Relaxed structures from a DFT study of an adlayer of tmeda on Ni(111)

They can include metastable forms and reference structures, such as a clean host or a free molecule. Learned potentials proposed many of the starting structures, and made any amorphous part.

A slab (C18H48N6Ni64, net moment 39.5 μB), relaxed in rev-vdW-DF2 with the first 32 atoms held:
136
Lattice="9.8909 0 0 -4.9455 8.5658 0 0 0 27.5" pbc="T T F"
Ni 0 0 6
Ni 2.473 0 6
Ni 4.946 0 6
Ni 7.418 0 6
Ni -1.236 2.141 6
Ni 1.236 2.141 6
Ni 3.709 2.141 6
Ni 6.182 2.141 6
Ni -2.473 4.283 6
Ni 0 4.283 6
Ni 2.473 4.283 6
Ni 4.946 4.283 6
Ni -3.709 6.424 6
Ni -1.236 6.424 6
Ni 1.236 6.424 6
Ni 3.709 6.424 6
Ni 0 1.428 8.019
Ni 2.473 1.428 8.019
Ni 4.946 1.428 8.019
Ni 7.418 1.428 8.019
Ni -1.236 3.569 8.019
Ni 1.236 3.569 8.019
Ni 3.709 3.569 8.019
Ni 6.182 3.569 8.019
Ni -2.473 5.71 8.019
Ni 0 5.71 8.019
Ni 2.473 5.71 8.019
Ni 4.946 5.71 8.019
Ni -3.709 7.852 8.019
Ni -1.236 7.852 8.019
Ni 1.236 7.852 8.019
Ni 3.709 7.852 8.019
Ni 1.239 0.714 10.024
Ni 3.712 0.715 10.035
Ni 6.186 0.71 10.019
Ni 8.661 0.712 10.016
Ni 2.482 2.853 10.033
Ni 4.944 2.855 10.034
Ni 7.42 2.856 10.012
Ni 3.709 4.996 10.031
Ni 6.186 4.997 10.024
Ni -2.469 7.133 10.027
Ni 0.004 7.133 10.024
Ni 2.477 7.128 10.028
Ni 4.947 7.134 10.032
Ni 0.007 2.874 10.058
Ni -1.215 4.986 10.067
Ni 1.223 4.982 10.073
Ni 0.004 -0.001 12.018
Ni 1.25 2.13 12.006
Ni 6.183 2.138 12.004
Ni 8.646 2.129 11.985
Ni 2.49 4.282 12.024
Ni 4.947 4.284 12.034
Ni 7.398 4.285 12.003
Ni -3.705 6.423 12.031
Ni -1.24 6.441 12.021
Ni 1.245 6.433 12.022
Ni 3.713 6.421 12.044
Ni -2.47 8.562 12.028
Ni 0.006 8.561 12.014
Ni 2.476 8.561 12.01
Ni 3.723 2.134 12.066
Ni -0.005 4.29 12.286
H 0.227 0.062 14.264
H -1.433 2.534 14.26
H 0.991 2.381 14.368
H -0.593 6.229 14.441
H -2.247 4.102 14.503
N -0.123 4.173 14.454
H 0.615 8.53 14.521
H 1.952 3.846 14.685
H 6.479 1.456 14.789
C -1.385 3.488 14.81
H 8.485 0.33 14.93
C 1.004 3.337 14.918
H -3.484 6.7 14.877
H -1.756 8.491 14.992
C -0.054 5.521 15.1
H 1.003 5.832 15.081
C 9.505 0.004 15.188
C 5.684 0.819 15.21
N 4.445 1.563 15.289
H 5.09 3.548 15.256
C 3.348 0.723 15.737
N 4.54 7.208 15.659
H 2.42 1.307 15.797
C 5.875 6.673 15.847
H 0.053 0.722 15.918
H -1.424 3.281 15.897
C 4.581 2.854 15.955
H 0.918 3.137 16.002
H 3.571 3.266 16.108
H 6.017 0.424 16.198
H 5.806 5.62 16.16
H -1.78 5.552 16.378
H 2.585 7.01 16.357
C -0.693 5.67 16.487
H -3.418 7.232 16.598
H 3.53 0.255 16.729
H -0.53 6.729 16.797
C 3.615 6.994 16.762
H 6.426 2.614 17.056
H 1.797 4.902 17.193
H 3.786 5.978 17.154
C 5.378 2.885 17.268
H 8.286 0.44 17.478
N -0.272 4.751 17.549
H 5.397 3.946 17.63
C 3.635 8.03 17.898
H 2.843 2.326 18.006
C 1.077 5.022 18.013
N 4.904 1.989 18.318
H -2.222 4.571 18.324
H 1.182 6.056 18.417
N 4.928 8.208 18.55
H 2.84 7.758 18.637
H -0.194 1.731 18.677
C -1.208 4.827 18.664
H 5.342 6.151 18.745
C 3.589 2.36 18.811
H 1.344 4.314 18.81
H 6.843 1.63 19.039
H -1.243 5.845 19.119
C 0.006 0.867 19.332
H 3.582 3.385 19.255
C 5.857 1.934 19.415
H -0.914 4.113 19.448
C 5.3 7.061 19.36
H 3.278 1.649 19.591
H 0.998 1 19.787
H -3.592 7.22 19.793
H 5.971 2.919 19.93
H 9.141 0.867 20.154
H 5.528 1.196 20.162
H 4.582 6.88 20.195

A slab (C18H48N6Ni64, net moment 39.5 μB), relaxed in rev-vdW-DF2 with the first 32 atoms held:
136
Lattice="9.8909 0 0 -4.9455 8.5658 0 0 0 27.5" pbc="T T F"
Ni 0 0 6
Ni 2.473 0 6
Ni 4.946 0 6
Ni 7.418 0 6
Ni -1.236 2.141 6
Ni 1.236 2.141 6
Ni 3.709 2.141 6
Ni 6.182 2.141 6
Ni -2.473 4.283 6
Ni 0 4.283 6
Ni 2.473 4.283 6
Ni 4.946 4.283 6
Ni -3.709 6.424 6
Ni -1.236 6.424 6
Ni 1.236 6.424 6
Ni 3.709 6.424 6
Ni 0 1.428 8.019
Ni 2.473 1.428 8.019
Ni 4.946 1.428 8.019
Ni 7.418 1.428 8.019
Ni -1.236 3.569 8.019
Ni 1.236 3.569 8.019
Ni 3.709 3.569 8.019
Ni 6.182 3.569 8.019
Ni -2.473 5.71 8.019
Ni 0 5.71 8.019
Ni 2.473 5.71 8.019
Ni 4.946 5.71 8.019
Ni -3.709 7.852 8.019
Ni -1.236 7.852 8.019
Ni 1.236 7.852 8.019
Ni 3.709 7.852 8.019
Ni 1.242 0.711 10.023
Ni 3.715 0.711 10.031
Ni 6.182 0.706 10.03
Ni 8.654 0.712 10.02
Ni 0.006 2.855 10.03
Ni 2.479 2.857 10.026
Ni 4.946 2.855 10.021
Ni 7.42 2.851 10.023
Ni -1.23 4.996 10.03
Ni 1.238 4.996 10.033
Ni 6.184 4.994 10.016
Ni -2.47 7.137 10.024
Ni 0.008 7.14 10.035
Ni 3.711 5.015 10.068
Ni 2.493 7.124 10.073
Ni 4.932 7.126 10.057
Ni 0.008 0.017 11.993
Ni 7.407 0.013 12.01
Ni -1.233 2.148 12.02
Ni 1.24 2.142 12.028
Ni 3.71 2.143 12.021
Ni 6.182 2.14 12.021
Ni -2.468 4.28 12.008
Ni -0.002 4.277 12.043
Ni 2.465 4.274 12.022
Ni 4.955 4.266 12.006
Ni -3.688 6.419 11.998
Ni -1.232 6.423 12.031
Ni 1.223 6.42 12.031
Ni -2.471 8.565 12.022
Ni 4.941 0 12.055
Ni 3.71 6.418 12.284
H 5.984 6.464 14.225
H 4.589 8.507 14.238
N 3.883 6.525 14.445
H 2.878 2.32 14.535
H 6.813 3.356 14.535
H 5.22 4.898 14.601
H 1.855 5.98 14.591
H 2.848 8.36 14.587
H 1.829 0.165 14.671
H -1.739 5.366 14.813
C 5.201 5.972 14.83
C 3.841 7.95 14.828
H 3.001 4.708 15.018
H 7.433 1.808 15.114
C 2.792 5.782 15.143
H 4.514 2.548 15.203
N 3.723 0.618 15.4
C 3.546 2.051 15.376
C 7.382 2.879 15.353
N -1.181 3.447 15.406
H -2.306 7.404 15.537
C -2.484 8.487 15.544
H 0.101 1.808 15.592
C -1.223 4.872 15.656
H -0.201 5.277 15.688
H 5.76 0.444 15.785
H 5.404 6.149 15.9
H 4.069 8.077 15.902
C -0.219 2.679 16.191
H -0.168 7.614 16.242
C 4.801 0.15 16.253
H 3.09 2.447 16.312
H 6.811 3.012 16.304
H 0.684 3.298 16.316
H 1.91 0.188 16.473
H -1.746 5.133 16.605
C 2.531 6.16 16.609
H 2.135 7.186 16.641
H 4.402 4.242 16.89
H 1.696 5.505 16.956
H 8.337 1.456 17.358
C -0.699 2.128 17.541
N 3.661 6.107 17.534
C 4.848 0.68 17.695
H 4.985 1.774 17.663
C 4.099 4.75 17.814
H -1.534 6.981 17.853
H 0.118 1.49 17.964
H 5.77 0.265 18.182
H 0.474 4.454 18.21
H 3.299 4.14 18.296
N 3.665 0.409 18.505
N -1.14 3.134 18.506
H 4.971 4.774 18.487
H 3.1 7.864 18.545
C 3.356 6.817 18.767
C -1.447 7.557 18.783
C -0.029 3.914 19.023
H 7.139 1.977 19.197
H 2.504 6.365 19.327
H 4.239 6.811 19.424
H -0.592 7.144 19.369
H -2.369 7.4 19.363
H 3.79 2.24 19.529
H 0.733 3.278 19.536
C 8.009 2.52 19.596
C 3.705 1.165 19.746
H -0.398 4.659 19.743
H 8.627 1.8 20.184
H 2.778 0.999 20.316
H 7.646 3.296 20.286
H 4.565 0.873 20.395

A slab (C18H48N6Ni64, net moment 39.4 μB), relaxed in rev-vdW-DF2 with the first 32 atoms held:
136
Lattice="9.8909 0 0 -4.9455 8.5658 0 0 0 27.5" pbc="T T F"
Ni 0 0 6
Ni 2.473 0 6
Ni 4.946 0 6
Ni 7.418 0 6
Ni -1.236 2.141 6
Ni 1.236 2.141 6
Ni 3.709 2.141 6
Ni 6.182 2.141 6
Ni -2.473 4.283 6
Ni 0 4.283 6
Ni 2.473 4.283 6
Ni 4.946 4.283 6
Ni -3.709 6.424 6
Ni -1.236 6.424 6
Ni 1.236 6.424 6
Ni 3.709 6.424 6
Ni 0 1.428 8.019
Ni 2.473 1.428 8.019
Ni 4.946 1.428 8.019
Ni 7.418 1.428 8.019
Ni -1.236 3.569 8.019
Ni 1.236 3.569 8.019
Ni 3.709 3.569 8.019
Ni 6.182 3.569 8.019
Ni -2.473 5.71 8.019
Ni 0 5.71 8.019
Ni 2.473 5.71 8.019
Ni 4.946 5.71 8.019
Ni -3.709 7.852 8.019
Ni -1.236 7.852 8.019
Ni 1.236 7.852 8.019
Ni 3.709 7.852 8.019
Ni 1.236 0.718 10.019
Ni 3.707 0.712 10.012
Ni 8.662 0.719 10.019
Ni 2.476 2.855 10.014
Ni 1.23 4.985 10.05
Ni 3.72 4.992 10.018
Ni 6.192 4.992 10.027
Ni -2.468 7.13 10.021
Ni 0.004 7.132 10.008
Ni 2.481 7.136 10.012
Ni 4.954 7.137 10.025
Ni 6.185 0.727 10.052
Ni 4.966 2.844 10.069
Ni 7.4 2.84 10.073
Ni 0 2.877 10.066
Ni -1.217 4.977 10.067
Ni -1.232 2.141 12.012
Ni 1.246 2.131 12.014
Ni 3.687 2.137 12.001
Ni 2.506 4.279 11.996
Ni 4.953 4.292 12.028
Ni 7.413 4.277 12.022
Ni -3.706 6.422 12.03
Ni -1.242 6.435 12.006
Ni 1.25 6.449 11.986
Ni 3.722 6.424 12.015
Ni -0.02 8.544 11.978
Ni -4.938 8.565 12.021
Ni -2.486 8.559 12.014
Ni 2.493 8.554 11.995
Ni 6.147 2.11 12.298
Ni 0.045 4.316 12.269
H 4.512 0.261 14.276
H 2.351 4.471 14.297
H 1.866 8.436 14.3
N 5.96 1.784 14.482
H -0.888 2.736 14.54
N 0.253 4.483 14.47
H -1.775 5.104 14.489
H 7.991 1.159 14.585
H 3.841 1.884 14.556
H 6.844 3.686 14.605
H 1.642 6.051 14.619
H -0.594 6.408 14.619
H 0.862 2.466 14.673
H 4.979 8.001 14.712
C 4.653 1.197 14.845
C 6.995 0.802 14.865
C 1.583 4.989 14.908
C 0.035 3.123 14.988
C -0.82 5.384 14.952
H 5.177 3.622 15.131
H -2.567 8.158 15.055
C 6.137 3.084 15.194
C 4.821 7.848 15.795
H 6.954 0.585 15.947
H 4.614 0.982 15.927
H 3.948 7.188 15.917
H -0.054 3.117 16.092
H -0.9 5.348 16.052
C -2.715 8.057 16.145
H 9.521 0.275 16.245
C 1.98 4.763 16.369
N -3.892 7.237 16.373
H 0.848 7.194 16.421
H 3.03 5.137 16.464
H 2.149 0.509 16.588
H 7.703 2.632 16.605
C 6.677 3.03 16.628
H 2.027 3.679 16.561
H -1.827 7.569 16.575
H 4.067 3.019 17.043
H 6.767 4.085 16.977
N 1.118 5.345 17.397
C 1.151 6.798 17.398
N 5.927 2.209 17.582
H 2.164 7.2 17.635
H 5.019 5.994 17.71
C 5.818 6.758 17.734
C 4.649 2.795 17.946
H -3.153 6.227 18.034
H 0.45 7.187 18.153
H 7.649 1.403 18.47
H 4.762 3.74 18.525
H 4.519 8.315 18.485
H 4.066 2.084 18.551
H 1.395 3.722 18.699
C 1.456 4.82 18.711
C 6.724 1.923 18.762
C 5.408 7.759 18.827
H 2.484 5.108 19.038
H -1.804 7.448 19.114
N 1.475 0.175 19.213
H 7.008 2.845 19.326
H 6.161 1.269 19.445
H 0.744 5.202 19.459
H 0.063 1.679 19.615
H 5.08 7.165 19.72
C -2.306 8.119 19.824
H 3.359 0.331 20.12
C 0.899 1.163 20.111
H 1.657 1.913 20.382
H -2.57 7.528 20.734
H 0.512 0.709 21.054

A slab (C18H48N6Ni64, net moment 39.5 μB), relaxed in rev-vdW-DF2 with the first 32 atoms held:
136
Lattice="9.8909 0 0 -4.9455 8.5658 0 0 0 27.5" pbc="T T F"
Ni 0 0 6
Ni 2.473 0 6
Ni 4.946 0 6
Ni 7.418 0 6
Ni -1.236 2.141 6
Ni 1.236 2.141 6
Ni 3.709 2.141 6
Ni 6.182 2.141 6
Ni -2.473 4.283 6
Ni 0 4.283 6
Ni 2.473 4.283 6
Ni 4.946 4.283 6
Ni -3.709 6.424 6
Ni -1.236 6.424 6
Ni 1.236 6.424 6
Ni 3.709 6.424 6
Ni 0 1.428 8.019
Ni 2.473 1.428 8.019
Ni 4.946 1.428 8.019
Ni 7.418 1.428 8.019
Ni -1.236 3.569 8.019
Ni 1.236 3.569 8.019
Ni 3.709 3.569 8.019
Ni 6.182 3.569 8.019
Ni -2.473 5.71 8.019
Ni 0 5.71 8.019
Ni 2.473 5.71 8.019
Ni 4.946 5.71 8.019
Ni -3.709 7.852 8.019
Ni -1.236 7.852 8.019
Ni 1.236 7.852 8.019
Ni 3.709 7.852 8.019
Ni 1.24 0.715 10.02
Ni 6.187 0.712 10.017
Ni 8.658 0.714 10.026
Ni 0.008 2.857 10.032
Ni 7.421 2.854 10.022
Ni -1.23 4.992 10.03
Ni 1.24 4.988 10.034
Ni 3.711 4.993 10.026
Ni 6.184 4.99 10.024
Ni -2.466 7.136 10.023
Ni 0.004 7.135 10.023
Ni 2.475 7.134 10.029
Ni 4.949 7.135 10.026
Ni 3.713 0.731 10.057
Ni 2.495 2.843 10.074
Ni 4.931 2.843 10.065
Ni -1.232 2.14 12.031
Ni 1.221 2.142 12.017
Ni 6.206 2.143 12.001
Ni -2.47 4.281 12.021
Ni 2.47 4.294 12.029
Ni 4.951 4.294 12.015
Ni -3.705 6.421 12.021
Ni -1.233 6.421 12.022
Ni 1.242 6.42 12.033
Ni 3.712 6.424 12.025
Ni 0.015 8.548 11.992
Ni -2.482 8.55 11.999
Ni 2.484 8.559 12.02
Ni 4.944 8.562 12.017
Ni -0.001 4.285 12.052
Ni 3.711 2.144 12.279
H 4.931 0.198 14.174
H 2.438 0.338 14.316
N 3.791 1.967 14.424
H 5.892 1.669 14.474
H 4.57 3.927 14.467
H -2.963 5.346 14.543
H 4.921 7.642 14.457
H 8.859 1.252 14.739
H 1.689 1.909 14.684
C 4.969 1.136 14.754
H -1.43 7.127 14.766
C 2.563 1.272 14.889
C 3.909 3.299 15.094
H 7.352 3.726 15.139
H 2.915 3.773 15.06
C -2.479 4.802 15.375
N -1.095 5.208 15.466
H 4.464 6.308 15.531
C 4.665 7.39 15.504
C -0.955 6.638 15.631
H 0.113 6.905 15.62
H 4.982 0.879 15.829
C 8.615 0.987 15.784
H -0.088 3.428 15.843
N 3.471 8.124 15.887
H 2.631 1.033 15.964
H 7.69 1.518 16.062
H -4.342 7.611 16.141
C -0.28 4.392 16.349
H 6.835 5.01 16.303
H -0.453 1.354 16.439
H 5.571 3.002 16.435
H 0.7 4.889 16.446
C 4.515 3.301 16.505
H -1.425 7.035 16.561
H 4.525 4.364 16.843
H 1.924 3.034 17.048
H 2.844 6.597 17.146
C 2.833 7.701 17.124
H 1.766 7.998 17.082
N 3.885 2.438 17.498
H -1.794 3.479 17.587
C -0.854 4.038 17.731
C 2.589 2.939 17.915
H 4.838 6.101 17.969
H 0.503 6.34 18.079
H -0.148 3.322 18.221
H 5.716 1.798 18.311
H 2.658 3.936 18.411
C 3.368 8.275 18.449
H 8.132 0.798 18.459
H 2.126 2.233 18.62
C 4.757 2.227 18.643
N -1.155 5.158 18.621
N 4.792 8.079 18.689
C 5.154 6.681 18.845
H -3.644 6.586 18.923
C 0.027 5.928 18.976
H 4.971 3.169 19.201
H 4.286 1.519 19.341
H 2.749 7.847 19.28
H 0.785 5.318 19.525
H 7.149 4.139 19.551
H -0.263 6.77 19.623
H 0.058 1.348 19.692
C 0.29 0.282 19.838
C -1.815 4.667 19.821
H 4.688 6.22 19.75
H 1.379 0.174 19.962
H -1.171 3.962 20.399
H -2.075 5.507 20.482
H 4.749 8.517 20.787

A slab (C18H48N6Ni64, net moment 39.4 μB), relaxed in rev-vdW-DF2 with the first 32 atoms held:
136
Lattice="9.8909 0 0 -4.9455 8.5658 0 0 0 27.5" pbc="T T F"
Ni 0 0 6
Ni 2.473 0 6
Ni 4.946 0 6
Ni 7.418 0 6
Ni -1.236 2.141 6
Ni 1.236 2.141 6
Ni 3.709 2.141 6
Ni 6.182 2.141 6
Ni -2.473 4.283 6
Ni 0 4.283 6
Ni 2.473 4.283 6
Ni 4.946 4.283 6
Ni -3.709 6.424 6
Ni -1.236 6.424 6
Ni 1.236 6.424 6
Ni 3.709 6.424 6
Ni 0 1.428 8.019
Ni 2.473 1.428 8.019
Ni 4.946 1.428 8.019
Ni 7.418 1.428 8.019
Ni -1.236 3.569 8.019
Ni 1.236 3.569 8.019
Ni 3.709 3.569 8.019
Ni 6.182 3.569 8.019
Ni -2.473 5.71 8.019
Ni 0 5.71 8.019
Ni 2.473 5.71 8.019
Ni 4.946 5.71 8.019
Ni -3.709 7.852 8.019
Ni -1.236 7.852 8.019
Ni 1.236 7.852 8.019
Ni 3.709 7.852 8.019
Ni 3.71 0.713 10.01
Ni 2.464 2.844 10.049
Ni 4.953 2.852 10.016
Ni 7.43 2.85 10.026
Ni -1.232 4.987 10.017
Ni 1.24 4.99 10.008
Ni 3.717 4.997 10.013
Ni 6.19 4.997 10.025
Ni -2.475 7.142 10.02
Ni 0 7.134 10.008
Ni 4.953 7.144 10.025
Ni 1.233 0.735 10.07
Ni 6.201 0.702 10.06
Ni 8.637 0.698 10.078
Ni 0.019 2.833 10.069
Ni 2.479 7.152 10.057
Ni 3.741 2.133 11.99
Ni 8.65 2.134 12.028
Ni 6.187 2.152 12.015
Ni -2.469 4.281 12.028
Ni -0.009 4.291 12.004
Ni 2.49 4.307 11.981
Ni 4.961 4.285 12.014
Ni -3.704 6.423 12.03
Ni -1.252 6.413 12.003
Ni 1.224 6.4 11.978
Ni 3.731 6.416 12.012
Ni -4.942 8.563 12.027
Ni -2.464 8.554 12.013
Ni -0.026 8.56 11.984
Ni 1.276 2.167 12.279
Ni 2.44 8.538 12.295
H 0.047 7.886 14.22
H 2.611 4.211 14.292
H 1.076 6.433 14.284
H 3.843 7.078 14.338
H 3.629 2.758 14.423
N 1.539 2.394 14.468
H 0.207 4.025 14.469
N 2.106 8.288 14.476
H 0.937 0.389 14.565
H 5.882 1.473 14.561
H 2.665 0.642 14.669
C 0.922 7.436 14.721
H -0.545 2.454 14.813
C 2.71 3.234 14.8
H -2.274 5.772 14.822
H 7.607 1.728 14.854
C 1.7 1.028 15.04
C 0.343 3.069 15.001
C 6.771 1.051 15.058
H 5.841 4.211 15.102
C 3.329 7.695 15.104
H 4.008 8.53 15.328
H 0.719 7.35 15.804
H 2.781 3.381 15.893
C -2.122 5.798 15.916
H 2.579 5.893 16.005
H 6.594 0.977 16.146
H 4.179 1.062 16.105
H 0.441 3.272 16.087
C 5.963 4.234 16.199
H -1.326 5.06 16.163
H -1.754 6.799 16.187
C 3.141 6.786 16.317
H 6.611 3.386 16.502
C 1.56 0.856 16.555
N 6.508 5.528 16.588
H 4.163 6.433 16.588
H 4.971 4.094 16.659
H -3.417 8.322 16.727
H 0.579 1.239 16.879
C 3.912 0.994 17.165
N 2.572 1.509 17.391
H 8.417 0.627 17.524
N 2.437 7.358 17.471
H -0.921 8.496 17.482
H 4.641 1.592 17.734
H 1.335 5.604 17.819
C 6.525 5.779 18.023
H -3.269 6.87 18.178
C 3.226 8.347 18.183
H 5.534 5.506 18.424
C 1.986 6.305 18.367
H -1.278 5.443 18.454
H 4.18 7.931 18.585
C 2.231 1.412 18.8
H 2.828 5.716 18.805
C -2.255 5.153 18.874
H 7.585 0.174 19.027
H 1.223 1.813 18.972
N 7.619 3.697 18.983
H 5.525 3.485 19.127
H -0.182 3.575 19.086
H 2.253 0.362 19.178
H 1.408 6.741 19.197
H 2.947 1.998 19.398
H -1.053 2.143 19.707
H 6.471 2.115 19.745
C -1.065 3.241 19.652
C 6.436 3.212 19.676
H -2.31 5.624 19.89
H -0.977 3.639 20.692
H 6.354 3.622 20.711
